Relaxed structures: In0.25Ga0.75As/In0.5Al0.5As0.0625P0.9375 on GaAs(001)

Each layer is strained to the substrate's lattice, and an alloy is one quasirandom cell.

A superlattice of the two layers (Al12As26Ga17In19P22), relaxed in r2SCAN:
96
Lattice="7.9917 0 0 0 7.9917 0 0 0 34.7084" pbc="T T T"
Ga 4.027 0.022 0.716
In 7.962 0.029 0.689
Ga 7.948 3.98 0.71
Ga 4.028 3.983 0.758
As 2.088 0.006 2.132
As 1.979 3.996 2.059
As 6 3.969 2.229
As 5.911 0.032 2.28
Ga 5.982 5.986 3.644
In 2.005 2.022 3.711
Ga 5.98 2.011 3.723
In 2.005 5.976 3.703
As 4.083 2.007 5.245
As 7.9 1.997 5.229
As 4.113 5.986 5.193
As 7.872 5.997 5.18
Ga 4.047 4.017 6.612
Ga 7.935 4.016 6.614
Ga 4.048 7.972 6.617
Ga 7.939 7.973 6.615
As 2.007 4.085 7.943
As 1.997 7.902 7.96
As 5.995 0.001 8.097
As 5.978 3.998 8.081
In 2.019 2.006 9.491
Ga 5.981 2.01 9.493
Ga 2.018 5.983 9.47
Ga 5.985 5.985 9.486
As 7.986 5.914 10.858
As 4.016 6.004 10.929
As 4.108 1.982 11.03
As 7.887 2.083 10.96
Ga 4.043 4.019 12.369
Ga 7.932 4.027 12.396
Ga 4.065 7.963 12.424
In 7.93 7.963 12.435
As 2.005 4.002 13.681
As 2.102 7.985 13.814
As 5.966 4.03 13.896
As 5.899 7.959 14.046
In 2.036 2.039 15.358
Ga 5.95 2.044 15.357
Ga 5.947 5.944 15.44
In 2.035 5.951 15.373
As 7.893 2.099 16.809
As 4.093 2.021 16.931
As 7.917 5.885 16.862
As 4.062 5.963 16.987
Al 4.056 0.015 18.325
In 7.944 0.015 18.341
Al 4.012 3.97 18.388
Al 7.972 3.97 18.353
P 1.99 3.895 19.676
P 5.999 3.991 19.669
As 2.115 0.096 19.788
P 5.88 7.989 19.781
Al 2.023 2.075 21.207
In 2.026 5.919 21.226
In 5.955 2.031 21.253
In 5.953 5.954 21.252
P 0.115 2.009 22.582
P 3.865 2.123 22.695
P 0.002 5.991 22.708
P 3.982 5.883 22.822
In 0.048 0.042 24.167
In 3.952 0.042 24.164
In 0.038 3.96 24.182
Al 3.96 3.964 24.175
P 5.885 3.877 25.532
P 5.996 0.107 25.643
P 2.114 3.992 25.655
P 2 7.991 25.768
Al 2.03 2.026 27.003
Al 5.963 2.031 26.992
Al 2.031 5.961 27.009
In 5.959 5.952 26.997
P 0.002 2.122 28.248
P 3.996 1.998 28.359
P 0.11 5.872 28.362
P 3.884 5.991 28.473
In 0.018 0.034 29.695
Al 3.992 0.03 29.724
Al 0.045 3.959 29.739
Al 3.961 3.961 29.724
P 5.985 3.992 30.944
P 5.903 0.001 31.071
P 2.021 3.876 31.113
As 2.098 0.115 31.251
In 5.955 2.041 32.542
In 5.953 5.948 32.533
In 2.034 5.911 32.638
Al 2.033 2.087 32.67
P 0.054 2.118 33.967
P 3.944 2.03 34.095
P 7.948 5.887 34.053
P 4.04 5.976 34.177
